Relaxed structures: Ia-3 Dy2O3(110) on P-4m2 InGaAs2(100) [zincblende (110)]

2 cells of Dy2O3(110) on 6 of InGaAs2(100), with [001] along [021]; the film is strained by −2.8% and −4.3% in the plane and +3.5% along its normal. The learned potential PET-MAD placed the film on the substrate, for up to three pairs of terminations. DFT then relaxed up to 6 Å on each side of the interface, with the rest of the substrate held and the rest of the film rigid, and the same atoms of each slab alone.

The interface (72 As, 80 Dy, 36 Ga, 36 In and 120 O atoms), relaxed in r2SCAN+rVV10:
344
Lattice="8.2574 5.929 0 -8.2574 11.8581 0 0 0 57.6" pbc="T T F"
As -0.004 1.472 7.232
As -4.133 7.401 7.232
As -0.004 7.401 7.232
As 4.125 7.401 7.232
As -4.133 13.33 7.232
As -0.004 13.33 7.232
Ga 2.061 2.571 8
Ga -2.068 8.5 8
Ga 2.061 8.5 8
Ga 6.19 8.5 8
Ga -2.068 14.429 8
Ga 2.061 14.429 8
In 0.001 0.029 9.467
In -4.128 5.958 9.467
In 0.001 5.958 9.467
In 4.13 5.958 9.467
In -4.128 11.887 9.467
In 0.001 11.887 9.467
As -2.065 4.346 9.661
As 2.063 4.346 9.661
As -6.194 10.275 9.661
As -2.065 10.275 9.661
As 2.063 10.274 9.661
As -2.065 16.204 9.661
As 0.002 1.565 11.637
As -4.127 7.494 11.637
As 0.002 7.494 11.637
As 4.13 7.494 11.637
As -4.127 13.423 11.637
As 0.002 13.423 11.637
Ga 2.066 2.944 11.703
Ga -2.063 8.873 11.703
Ga 2.066 8.873 11.703
Ga 6.195 8.873 11.703
Ga -2.063 14.802 11.703
Ga 2.066 14.802 11.703
In 0 0 13.738
As -2.064 4.327 13.738
As 2.064 4.327 13.738
In -4.129 5.929 13.738
In 0 5.929 13.738
In 4.129 5.929 13.738
As -6.193 10.256 13.738
As -2.064 10.256 13.738
As 2.064 10.256 13.738
In -4.129 11.858 13.738
In 0 11.858 13.738
As -2.064 16.185 13.738
As 0 1.602 15.803
Ga -2.064 2.965 15.803
Ga 2.064 2.965 15.803
As -4.129 7.531 15.803
As 0 7.531 15.803
As 4.129 7.531 15.803
Ga -6.193 8.894 15.803
Ga -2.064 8.894 15.803
Ga 2.064 8.893 15.803
As -4.129 13.46 15.803
As 0 13.46 15.803
Ga -2.064 14.823 15.803
In 0 0 17.867
As -2.064 4.327 17.867
As 2.064 4.327 17.867
In -4.129 5.929 17.867
In 0 5.929 17.867
In 4.129 5.929 17.867
As -6.193 10.256 17.867
As -2.064 10.256 17.867
As 2.064 10.256 17.867
In -4.129 11.858 17.867
In 0 11.858 17.867
As -2.064 16.185 17.867
As 0 1.602 19.931
Ga -2.064 2.965 19.931
Ga 2.064 2.965 19.931
As -4.129 7.531 19.931
As 0 7.531 19.931
As 4.129 7.531 19.931
Ga -6.193 8.894 19.931
Ga -2.064 8.894 19.931
Ga 2.064 8.893 19.931
As -4.129 13.46 19.931
As 0 13.46 19.931
Ga -2.064 14.823 19.931
In 0 0 21.996
As -2.064 4.327 21.996
As 2.064 4.327 21.996
In -4.129 5.929 21.996
In 0 5.929 21.996
In 4.129 5.929 21.996
As -6.193 10.256 21.996
As -2.064 10.256 21.996
As 2.064 10.256 21.996
In -4.129 11.858 21.996
In 0 11.858 21.996
As -2.064 16.185 21.996
As 0 1.602 24.06
Ga -2.064 2.965 24.06
Ga 2.064 2.965 24.06
As -4.129 7.531 24.06
As 0 7.531 24.06
As 4.129 7.531 24.06
Ga -6.193 8.894 24.06
Ga -2.064 8.894 24.06
Ga 2.064 8.893 24.06
As -4.129 13.46 24.06
As 0 13.46 24.06
Ga -2.064 14.823 24.06
As -2.08 4.412 25.997
As 2.041 4.33 26.117
In 4.139 5.87 26.078
In 8.234 5.922 26.072
As 2.03 10.222 26.133
As -6.189 10.296 26.092
As -2.064 10.278 26.106
In 4.067 11.862 26.122
As -2.053 16.117 26.149
In -0.001 5.998 26.227
In -4.118 11.914 26.219
In 0.007 11.884 26.177
As -0.048 1.796 28.043
Ga 6.047 8.999 28.001
As 4.089 7.5 28.118
As -4.135 7.619 28.137
Ga -6.191 8.946 28.142
Ga 2.099 3.043 28.231
Ga 1.987 8.812 28.175
Ga -2.002 8.92 28.159
As 0.062 13.42 28.339
Ga -2.019 14.782 28.273
As -0.046 7.418 28.445
As -4.125 13.455 28.393
In -0.105 17.489 29.429
In 4.157 5.534 29.797
As -2.306 4.174 30.102
In 3.924 11.867 30.064
In 0.164 11.525 30.209
As 2.174 9.916 30.312
As -2.06 10.103 30.283
As -6.269 10.237 30.254
As 2.048 4.123 30.439
In -4.161 11.716 30.444
As -1.989 16.057 30.382
In -0.216 5.623 30.629
O -4.664 6.961 31.953
O 0.455 6.778 32.434
Dy 0.193 8.974 32.486
O 0.305 11.316 32.499
O 0.492 2.175 32.626
O -1.613 5.011 32.601
O -1.772 13.719 32.622
Dy -7.991 11.84 32.679
O -4.132 12.169 32.664
Dy -1.676 2.758 32.752
O 4.247 4.77 32.81
Dy -5.904 8.613 32.808
Dy 2.472 5.863 32.907
Dy -1.889 11.601 32.895
Dy -3.72 14.513 32.977
Dy -3.703 5.374 33.127
O 0.556 15.664 33.119
O 6.596 6.503 33.228
O 4.487 9.129 33.239
O -1.637 9.406 33.414
Dy -0.583 5.598 34.369
O -4.774 9.61 34.389
Dy -0.638 14.397 34.381
O 1.515 4.793 34.51
O 1.128 9.093 34.479
O 3.402 6.734 34.623
O -7.083 12.135 34.626
O 1.522 13.539 34.579
Dy 1.097 2.577 34.662
Dy 5.284 5.562 34.665
Dy 1.023 11.413 34.651
O -2.615 6.397 34.805
Dy -2.929 8.532 34.843
O -4.994 14.048 34.77
O -2.582 15.265 34.822
O -0.999 3.463 34.857
O 3.18 11.112 34.885
Dy -4.941 11.809 34.892
O -1.099 12.195 34.88
Dy 3.334 8.871 35.027
Dy 2.238 5.859 36.394
O 6.513 6.423 36.355
O 0.006 6.468 36.403
Dy -6.057 8.81 36.354
O -1.755 9.383 36.405
O 0.012 15.321 36.422
O -3.537 12.393 36.547
O 4.748 9.473 36.624
Dy -3.795 14.607 36.621
O 4.166 4.934 36.707
Dy -3.821 5.721 36.668
O -4.1 7.929 36.731
Dy 0.34 8.69 36.652
Dy -7.926 11.653 36.652
O 0.653 2.042 36.871
Dy -1.561 2.622 36.9
O -5.809 10.925 36.891
O 0.641 10.923 36.856
Dy -1.584 11.52 36.945
O 2.394 7.97 37
Dy 5.593 5.555 38.307
Dy -2.664 8.519 38.307
O 1.713 5.093 38.435
O 3.203 11.003 38.429
O -5.054 13.967 38.429
O 1.712 13.987 38.435
O -2.561 6.249 38.468
O -2.561 15.143 38.468
Dy -0.404 5.939 38.574
Dy 3.653 8.862 38.584
Dy -4.604 11.827 38.584
Dy -0.404 14.832 38.574
O -0.852 3.785 38.69
O 5.502 7.689 38.742
O -0.481 8.225 38.715
O -2.755 10.653 38.742
O -0.852 12.679 38.69
O -0.481 17.119 38.715
Dy 1.244 2.931 38.852
Dy 1.244 11.825 38.852
Dy -3.862 5.908 40.249
O 2.449 7.919 40.193
O -5.808 10.883 40.193
Dy -3.862 14.802 40.249
O 4.59 5.242 40.289
O -3.667 8.207 40.289
O 0.223 1.743 40.435
O 0.223 10.637 40.435
Dy -1.736 2.755 40.513
Dy 2.394 5.719 40.513
Dy -5.863 8.683 40.513
Dy -1.736 11.649 40.513
O 4.564 9.695 40.594
O -3.693 12.66 40.594
O 0.198 6.194 40.737
O 0.198 15.088 40.737
O 2.339 3.52 40.833
Dy 0.394 8.494 40.778
Dy -7.864 11.458 40.778
O 2.339 12.413 40.833
Dy 3.542 8.507 42.174
Dy -4.715 11.471 42.174
O -0.713 3.75 42.285
O -2.988 6.178 42.313
O 5.641 7.652 42.337
O -2.617 10.617 42.337
O -0.713 12.643 42.285
O -2.988 15.072 42.313
Dy 1.136 2.577 42.443
Dy 1.136 11.471 42.443
Dy 5.192 5.5 42.451
Dy -3.065 8.464 42.451
O 3.076 6.344 42.592
O -0.908 8.154 42.559
O -5.181 9.308 42.592
O 1.584 9.329 42.598
O -6.673 12.293 42.598
O -0.908 17.047 42.559
Dy -0.803 5.885 42.72
Dy -0.803 14.778 42.72
Dy -1.885 2.893 44.105
O 2.379 3.452 44.057
O 4.16 9.407 44.144
Dy -1.885 11.787 44.105
O 2.379 12.346 44.057
O -4.098 12.371 44.144
O 0.61 6.494 44.322
O 0.61 15.387 44.322
O 0.05 1.983 44.441
Dy -3.798 5.718 44.381
Dy 0.33 8.685 44.381
O 0.05 10.877 44.441
Dy -7.928 11.65 44.381
Dy -3.798 14.612 44.381
O 4.758 4.996 44.616
O -3.5 7.961 44.616
O -1.719 5.021 44.704
Dy 2.544 5.579 44.654
Dy -5.714 8.544 44.654
O -1.719 13.915 44.704
Dy 1.484 2.599 46.051
Dy 1.484 11.493 46.051
O -0.929 8.025 46.151
O 5.841 8.042 46.159
O 1.58 9.214 46.182
O -2.416 11.007 46.159
O -6.678 12.179 46.182
O -0.929 16.918 46.151
Dy -0.474 5.879 46.328
Dy 3.729 8.907 46.298
Dy -4.528 11.872 46.298
Dy -0.474 14.773 46.328
O 3.283 6.751 46.434
O -4.974 9.715 46.434
O 1.387 4.734 46.485
O 3.676 11.209 46.489
O 1.387 13.627 46.485
O -4.582 14.173 46.489
Dy 5.361 5.89 46.561
Dy -2.896 8.854 46.561
O 0.457 2.252 48.006
O -1.692 4.932 47.965
Dy 0.279 8.842 47.962
O 0.457 11.145 48.006
Dy -7.978 11.807 47.962
O -1.692 13.826 47.965
O 4.372 4.719 48.22
O -3.886 7.683 48.22
Dy -1.749 2.734 48.263
Dy 2.379 5.73 48.347
O 0.413 6.709 48.317
Dy -5.878 8.694 48.347
Dy -1.749 11.628 48.263
O 0.413 15.602 48.317
O 4.275 9.129 48.476
O -3.983 12.093 48.476
Dy -3.753 5.531 48.646
O 6.485 6.461 48.55
O -1.772 9.426 48.55
Dy -3.753 14.424 48.646
O 1.427 4.59 49.896
Dy -0.608 5.415 49.859
O 1.427 13.483 49.896
Dy -0.608 14.308 49.859
Dy 5.302 5.526 50.034
Dy -2.955 8.491 50.034
O 1.133 9.106 49.997
O -7.124 12.07 49.997
Dy 1.031 2.507 50.114
O 3.536 6.705 50.127
O -4.722 9.669 50.127
Dy 1.031 11.401 50.114
O -1.07 3.268 50.285
O -2.395 6.497 50.345
Dy 3.184 8.83 50.32
O 3.195 10.986 50.316
Dy -5.074 11.795 50.32
O -1.07 12.162 50.285
O -5.062 13.95 50.316
O -2.395 15.39 50.345

The strained slab of Ia-3 Dy2O3(110) alone (80 Dy and 120 O atoms), relaxed in r2SCAN+rVV10:
200
Lattice="8.2574 5.929 0 -8.2574 11.8581 0 0 0 32" pbc="T T F"
O -1.721 4.876 7.091
O -1.721 13.77 7.091
O 0.464 2.225 7.169
Dy 0.246 8.946 7.248
O 0.464 11.119 7.17
Dy -8.012 11.91 7.248
O 4.152 4.554 7.273
O 0.56 6.806 7.325
O -4.106 7.518 7.273
O 0.56 15.7 7.326
Dy -1.76 2.757 7.449
Dy -1.759 11.651 7.449
Dy 2.45 5.76 7.52
Dy -5.809 8.723 7.52
O 4.326 9.103 7.641
O -3.93 12.068 7.641
Dy -3.701 5.46 7.67
O 6.546 6.432 7.747
O -1.711 9.397 7.747
Dy -3.7 14.354 7.67
Dy -0.585 5.575 8.835
Dy -0.585 14.469 8.836
O 1.504 4.72 9.127
O 1.504 13.613 9.128
Dy 5.263 5.484 9.223
O 3.414 6.681 9.154
Dy -2.994 8.448 9.222
O 1.12 9.132 9.178
O -4.844 9.646 9.153
O -7.138 12.097 9.178
Dy 1.069 2.55 9.272
Dy 1.069 11.443 9.273
O -1.057 3.382 9.418
O -2.564 6.309 9.396
O 3.209 11.093 9.447
O -1.057 12.275 9.418
O -5.049 14.058 9.447
O -2.564 15.202 9.396
Dy 3.328 8.85 9.567
Dy -4.929 11.815 9.567
O 6.48 6.39 10.886
O -1.778 9.354 10.886
Dy 2.215 5.84 10.97
O 0.001 6.422 10.957
Dy -6.042 8.805 10.97
O 0.001 15.316 10.958
Dy -3.79 5.697 11.228
Dy 0.305 8.659 11.232
O 4.731 9.427 11.174
Dy -7.952 11.624 11.232
O -3.526 12.392 11.174
Dy -3.791 14.59 11.228
O 4.166 4.919 11.266
O -4.091 7.883 11.266
O 0.621 2.015 11.448
O 0.621 10.908 11.448
Dy -1.589 2.589 11.487
Dy -1.589 11.482 11.487
O 2.393 7.948 11.552
O -5.864 10.913 11.552
Dy 5.581 5.534 12.878
Dy -2.676 8.498 12.878
O 1.701 5.072 13.005
O -2.572 6.228 13.038
O 3.192 10.982 13
O -5.066 13.946 13
O 1.701 13.966 13.005
O -2.572 15.121 13.038
Dy -0.416 5.917 13.145
Dy -0.416 14.811 13.145
Dy 3.642 8.841 13.155
Dy -4.616 11.806 13.155
O -0.864 3.764 13.261
O 5.491 7.667 13.313
O -0.492 8.204 13.286
O -2.767 10.632 13.313
O -0.864 12.658 13.261
O -0.492 17.097 13.286
Dy 1.232 2.91 13.423
Dy 1.232 11.803 13.423
Dy -3.873 5.887 14.82
O 2.437 7.898 14.764
O -5.82 10.862 14.764
Dy -3.873 14.781 14.82
O 4.579 5.221 14.86
O -3.679 8.186 14.86
O 0.212 1.722 15.005
O 0.212 10.616 15.005
Dy -1.747 2.734 15.084
Dy 2.383 5.698 15.084
Dy -5.875 8.662 15.084
Dy -1.747 11.628 15.084
O 4.552 9.674 15.165
O -3.705 12.639 15.165
O 0.186 6.173 15.307
Dy 0.382 8.473 15.348
Dy -7.875 11.437 15.348
O 0.186 15.067 15.307
O 2.328 3.499 15.403
O 2.328 12.392 15.403
Dy 3.53 8.486 16.745
Dy -4.727 11.45 16.745
O -0.725 3.728 16.855
O -2.999 6.157 16.883
O 5.629 7.631 16.907
O -2.628 10.596 16.907
O -0.725 12.622 16.855
O -2.999 15.051 16.883
Dy 1.124 2.556 17.014
Dy 5.181 5.479 17.022
Dy -3.077 8.443 17.022
Dy 1.124 11.45 17.014
O -0.919 8.133 17.13
O -0.919 17.026 17.13
O 3.065 6.323 17.162
O -5.193 9.287 17.162
O 1.573 9.308 17.168
O -6.685 12.272 17.168
Dy -0.815 5.864 17.291
Dy -0.815 14.757 17.291
O 2.367 3.431 18.628
O 2.367 12.325 18.628
Dy -1.896 2.872 18.676
O 4.148 9.386 18.715
Dy -1.896 11.766 18.676
O -4.109 12.35 18.715
O 0.598 6.473 18.893
O 0.598 15.366 18.893
O 0.038 1.962 19.012
Dy -3.81 5.697 18.952
Dy 0.318 8.664 18.952
O 0.038 10.855 19.012
Dy -7.939 11.629 18.952
Dy -3.81 14.591 18.952
O 4.746 4.975 19.186
Dy 2.532 5.558 19.224
O -3.511 7.939 19.186
Dy -5.725 8.523 19.224
O -1.73 5 19.275
O -1.73 13.894 19.275
Dy 1.473 2.578 20.622
Dy 1.473 11.471 20.622
O -0.941 8.003 20.722
O 5.83 8.021 20.73
O -2.428 10.985 20.73
O -0.941 16.897 20.722
O 1.568 9.193 20.752
O -6.689 12.158 20.752
Dy -0.486 5.858 20.899
Dy 3.718 8.886 20.868
Dy -4.54 11.85 20.868
Dy -0.486 14.752 20.899
O 3.271 6.73 21.005
O -4.986 9.694 21.005
O 1.375 4.713 21.055
Dy 5.349 5.869 21.131
Dy -2.908 8.833 21.131
O 3.664 11.188 21.059
O 1.375 13.606 21.055
O -4.593 14.152 21.059
O -1.704 4.911 22.536
Dy 0.267 8.821 22.532
Dy -7.99 11.785 22.532
O -1.704 13.804 22.536
O 0.446 2.231 22.576
O 0.446 11.124 22.576
Dy -1.76 2.713 22.834
O 4.36 4.698 22.791
O -3.897 7.662 22.791
Dy -1.76 11.607 22.834
Dy 2.368 5.709 22.918
O 0.401 6.688 22.888
Dy -5.89 8.673 22.918
O 0.401 15.581 22.888
O 4.263 9.107 23.047
O -3.994 12.072 23.047
O 6.473 6.44 23.121
O -1.784 9.405 23.121
Dy -3.765 5.51 23.217
Dy -3.765 14.403 23.217
Dy -0.62 5.394 24.43
Dy -0.62 14.287 24.43
O 1.416 4.569 24.467
O 1.416 13.462 24.467
Dy 5.291 5.505 24.604
Dy -2.967 8.47 24.604
O 1.122 9.085 24.568
O -7.136 12.049 24.568
Dy 1.019 2.486 24.684
O 3.524 6.684 24.697
O -4.733 9.648 24.697
Dy 1.019 11.38 24.684
O -1.081 3.247 24.856
O -2.407 6.475 24.915
Dy 3.172 8.809 24.891
O 3.183 10.965 24.887
Dy -5.085 11.773 24.891
O -1.081 12.14 24.856
O -5.074 13.929 24.887
O -2.407 15.369 24.915

The interface (72 As, 80 Dy, 36 Ga, 36 In and 120 O atoms), relaxed in r2SCAN+rVV10:
344
Lattice="8.2574 5.929 0 -8.2574 11.8581 0 0 0 57.6" pbc="T T F"
As -0.004 1.472 7.112
As -4.133 7.401 7.112
As -0.004 7.401 7.112
As 4.125 7.401 7.112
As -4.133 13.33 7.112
As -0.004 13.33 7.112
Ga 2.061 2.571 7.88
Ga -2.068 8.5 7.88
Ga 2.061 8.5 7.88
Ga 6.19 8.5 7.88
Ga -2.068 14.429 7.88
Ga 2.061 14.429 7.88
In 0.001 0.029 9.347
In -4.128 5.958 9.347
In 0.001 5.958 9.347
In 4.13 5.958 9.347
In -4.128 11.887 9.347
In 0.001 11.887 9.347
As -2.065 4.346 9.541
As 2.063 4.346 9.541
As -6.194 10.275 9.541
As -2.065 10.275 9.541
As 2.063 10.274 9.541
As -2.065 16.204 9.541
As 0.002 1.565 11.517
As -4.127 7.494 11.517
As 0.002 7.494 11.517
As 4.13 7.494 11.517
As -4.127 13.423 11.517
As 0.002 13.423 11.517
Ga 2.066 2.944 11.583
Ga -2.063 8.873 11.583
Ga 2.066 8.873 11.583
Ga 6.195 8.873 11.583
Ga -2.063 14.802 11.583
Ga 2.066 14.802 11.583
In 0 0 13.618
As -2.064 4.327 13.618
As 2.064 4.327 13.618
In -4.129 5.929 13.618
In 0 5.929 13.618
In 4.129 5.929 13.618
As -6.193 10.256 13.618
As -2.064 10.256 13.618
As 2.064 10.256 13.618
In -4.129 11.858 13.618
In 0 11.858 13.618
As -2.064 16.185 13.618
As 0 1.602 15.683
Ga -2.064 2.965 15.683
Ga 2.064 2.965 15.683
As -4.129 7.531 15.683
As 0 7.531 15.683
As 4.129 7.531 15.683
Ga -6.193 8.894 15.683
Ga -2.064 8.894 15.683
Ga 2.064 8.893 15.683
As -4.129 13.46 15.683
As 0 13.46 15.683
Ga -2.064 14.823 15.683
In 0 0 17.747
As -2.064 4.327 17.747
As 2.064 4.327 17.747
In -4.129 5.929 17.747
In 0 5.929 17.747
In 4.129 5.929 17.747
As -6.193 10.256 17.747
As -2.064 10.256 17.747
As 2.064 10.256 17.747
In -4.129 11.858 17.747
In 0 11.858 17.747
As -2.064 16.185 17.747
As 0 1.602 19.811
Ga -2.064 2.965 19.811
Ga 2.064 2.965 19.811
As -4.129 7.531 19.811
As 0 7.531 19.811
As 4.129 7.531 19.811
Ga -6.193 8.894 19.811
Ga -2.064 8.894 19.811
Ga 2.064 8.893 19.811
As -4.129 13.46 19.811
As 0 13.46 19.811
Ga -2.064 14.823 19.811
In 0 0 21.876
As -2.064 4.327 21.876
As 2.064 4.327 21.876
In -4.129 5.929 21.876
In 0 5.929 21.876
In 4.129 5.929 21.876
As -6.193 10.256 21.876
As -2.064 10.256 21.876
As 2.064 10.256 21.876
In -4.129 11.858 21.876
In 0 11.858 21.876
As -2.064 16.185 21.876
As 0 1.602 23.94
Ga -2.064 2.965 23.94
Ga 2.064 2.965 23.94
As -4.129 7.531 23.94
As 0 7.531 23.94
As 4.129 7.531 23.94
Ga -6.193 8.894 23.94
Ga -2.064 8.894 23.94
Ga 2.064 8.893 23.94
As -4.129 13.46 23.94
As 0 13.46 23.94
Ga -2.064 14.823 23.94
As -2.083 4.381 25.928
In 0.003 0.025 26.041
As 2.104 4.26 26.043
In 0.048 5.881 25.957
In 4.14 5.908 25.967
As -6.175 10.288 25.955
As -2.117 10.271 25.993
As 2.076 10.29 25.966
In -0.022 11.857 25.989
As -2.05 16.175 25.997
In -4.137 5.998 26.073
In -4.144 11.943 26.123
As -0.03 7.6 27.948
Ga -2.011 3.115 28.01
As 4.185 7.614 28.003
Ga 2.069 8.886 27.979
Ga -6.111 9.002 28.038
As 0.025 13.579 28.023
As 0 1.665 28.105
Ga -2.14 8.91 28.053
Ga -2.148 14.806 28.058
Ga 2.169 2.899 28.162
As -4.163 7.478 28.262
As -4.074 13.314 28.382
In -0.065 11.483 29.448
In 4.167 5.611 29.594
In -0.026 5.669 29.608
In -0.13 17.67 29.999
As 1.95 10.022 30.139
As -6.124 10.28 30.061
As -2.049 4.203 30.213
As 2.013 4.26 30.233
As -2.08 15.978 30.187
As -1.902 9.886 30.277
In 3.956 11.599 30.28
In -3.787 11.617 30.715
O -0.063 0.776 31.954
O 3.466 12.201 32.374
O -2.586 12.6 32.394
Dy 1.651 8.347 32.63
O -4.551 10.754 32.676
Dy -6.645 11.431 32.688
Dy -0.684 2.699 32.776
O 3.403 3.121 32.823
O 3.689 7.556 32.79
Dy -5 8.534 32.766
O -2.386 3.902 32.949
Dy 3.249 5.387 32.881
Dy -0.814 11.346 32.894
O 1.147 6.324 33.019
Dy -2.737 14.769 33.02
O 5.362 5.103 33.144
Dy -2.665 6.004 33.196
O -2.962 8.219 33.23
O -0.153 9.376 33.205
O 1.226 15.417 33.24
Dy 4.571 8.775 34.346
O 0.465 12.333 34.3
O 0.536 3.426 34.393
O 2.366 9.37 34.469
Dy -3.798 11.77 34.462
O 6.59 7.783 34.59
Dy 2.552 11.608 34.607
O -6.061 12.363 34.553
O -1.297 15.292 34.701
Dy 2.615 2.74 34.788
Dy 6.594 5.587 34.786
O -1.256 6.512 34.771
Dy -1.537 8.68 34.765
O -1.832 10.933 34.779
O -5.394 7.898 34.92
O 2.86 4.967 35.034
Dy 0.657 5.555 35.037
O 4.62 11.053 35.003
O -3.558 13.841 35.042
Dy 0.659 14.431 35.053
Dy -0.423 2.529 36.367
Dy -0.388 11.445 36.413
O 5.442 5.017 36.536
O 4.053 8.037 36.5
O -4.303 10.978 36.506
O 7.924 6.201 36.572
O -2.788 8.019 36.574
Dy 1.898 8.893 36.625
O -0.266 9.222 36.611
Dy -2.372 5.876 36.686
O 1.812 11.201 36.717
Dy -6.439 11.82 36.702
Dy -2.35 14.722 36.682
O 1.716 2.257 36.848
O -0.526 4.674 36.836
O 1.409 6.75 36.803
O 1.395 15.602 36.812
Dy -4.763 8.805 36.921
O -0.512 13.562 36.874
Dy 3.487 5.894 36.959
Dy 6.644 5.871 38.342
Dy -1.613 8.835 38.342
O 4.697 10.846 38.286
O -3.56 13.811 38.286
O -1.419 2.241 38.383
O -1.419 11.134 38.383
O 2.471 4.67 38.528
O 2.471 13.564 38.528
Dy 0.512 5.682 38.607
Dy 4.642 8.646 38.606
Dy -3.615 11.611 38.606
Dy 0.512 14.576 38.607
O -1.445 6.694 38.687
O -1.445 15.587 38.687
O 2.446 9.122 38.83
O -5.811 12.086 38.83
Dy 2.642 2.527 38.871
O 4.588 6.447 38.926
O -3.67 9.412 38.926
Dy 2.642 11.421 38.871
Dy -2.467 5.505 40.268
Dy -2.467 14.399 40.268
O -0.368 4.651 40.43
O 7.518 6.141 40.406
O 1.535 6.677 40.378
O -0.74 9.105 40.406
O -0.368 13.544 40.43
O 1.535 15.57 40.378
Dy -0.817 2.498 40.545
Dy 3.384 5.505 40.536
Dy -4.874 8.469 40.536
Dy -0.817 11.392 40.545
O 1.34 2.188 40.653
O 3.833 3.363 40.691
O 5.324 9.271 40.685
O 1.34 11.081 40.653
O -2.933 12.236 40.685
O 3.833 12.256 40.691
Dy 1.445 8.812 40.813
Dy -6.813 11.777 40.813
Dy 0.363 5.821 42.199
O -1.85 6.405 42.237
O 4.627 6.379 42.151
O -3.63 9.344 42.151
Dy 0.363 14.714 42.199
O -1.85 15.299 42.237
O 2.858 9.421 42.416
O -5.4 12.386 42.416
Dy 2.578 2.719 42.475
O 2.298 4.91 42.534
Dy 6.707 5.681 42.474
Dy -1.55 8.646 42.474
Dy 2.578 11.613 42.475
O 2.298 13.804 42.534
O -1.252 1.994 42.709
Dy 4.792 8.507 42.747
O -1.252 10.888 42.709
Dy -3.466 11.471 42.747
O 0.529 7.949 42.797
O 0.529 16.842 42.797
Dy 3.712 5.518 44.135
Dy -4.545 8.482 44.135
O 1.323 2.072 44.257
O 3.816 3.247 44.295
O -0.168 5.056 44.263
O 1.323 10.966 44.257
O 3.816 12.141 44.295
O -0.168 13.95 44.263
Dy -2.285 5.901 44.402
Dy 1.773 8.825 44.412
Dy -6.485 11.79 44.412
Dy -2.285 14.795 44.402
O 5.896 5.223 44.543
O -2.361 8.188 44.543
O 5.525 9.677 44.518
O -2.733 12.642 44.518
O 3.622 7.651 44.57
O -4.636 10.616 44.57
Dy -0.637 2.894 44.68
Dy -0.637 11.787 44.68
O 0.553 7.884 46.008
O 0.553 16.777 46.008
Dy 2.519 2.915 46.091
O 2.716 5.204 46.124
O -5.541 8.169 46.124
Dy 2.519 11.809 46.091
Dy 0.506 5.673 46.333
O 6.595 7.633 46.272
Dy 4.652 8.662 46.337
O -1.662 10.597 46.272
Dy -3.605 11.626 46.337
Dy 0.506 14.566 46.333
O 2.688 9.665 46.406
O -5.57 12.629 46.406
Dy 6.766 5.478 46.582
O -1.694 6.147 46.596
Dy -1.491 8.443 46.582
O -1.694 15.04 46.596
O 0.45 3.47 46.678
O 0.45 12.363 46.678
Dy 1.691 8.489 48.002
Dy -6.566 11.454 48.002
O 3.76 7.615 48.12
O -4.498 10.58 48.12
O 3.41 3.179 48.162
O 5.648 9.648 48.152
O 3.41 12.072 48.162
O -2.609 12.613 48.152
Dy -0.762 2.561 48.347
Dy 3.344 5.468 48.307
Dy -4.914 8.433 48.307
Dy -0.762 11.454 48.347
O 5.512 5.135 48.438
O 1.189 6.298 48.4
O 7.958 6.335 48.4
O -2.746 8.099 48.438
O -0.3 9.3 48.4
O 1.189 15.192 48.4
Dy -2.628 5.843 48.724
Dy -2.628 14.736 48.724
O 0.497 3.484 49.856
Dy 4.471 8.85 49.898
O 2.269 9.4 49.906
Dy -3.786 11.814 49.898
O -5.989 12.364 49.906
O 0.497 12.378 49.856
Dy 2.603 2.7 50.136
Dy 6.781 5.723 50.056
Dy -1.477 8.687 50.056
Dy 2.604 11.594 50.136
Dy 0.734 5.493 50.341
O -1.132 6.571 50.298
O 6.246 7.734 50.288
O -2.011 10.698 50.288
Dy 0.734 14.387 50.341
O -1.132 15.464 50.298
O 2.844 4.99 50.422
O -5.414 7.955 50.422
O 4.61 10.906 50.471
O -3.648 13.871 50.471
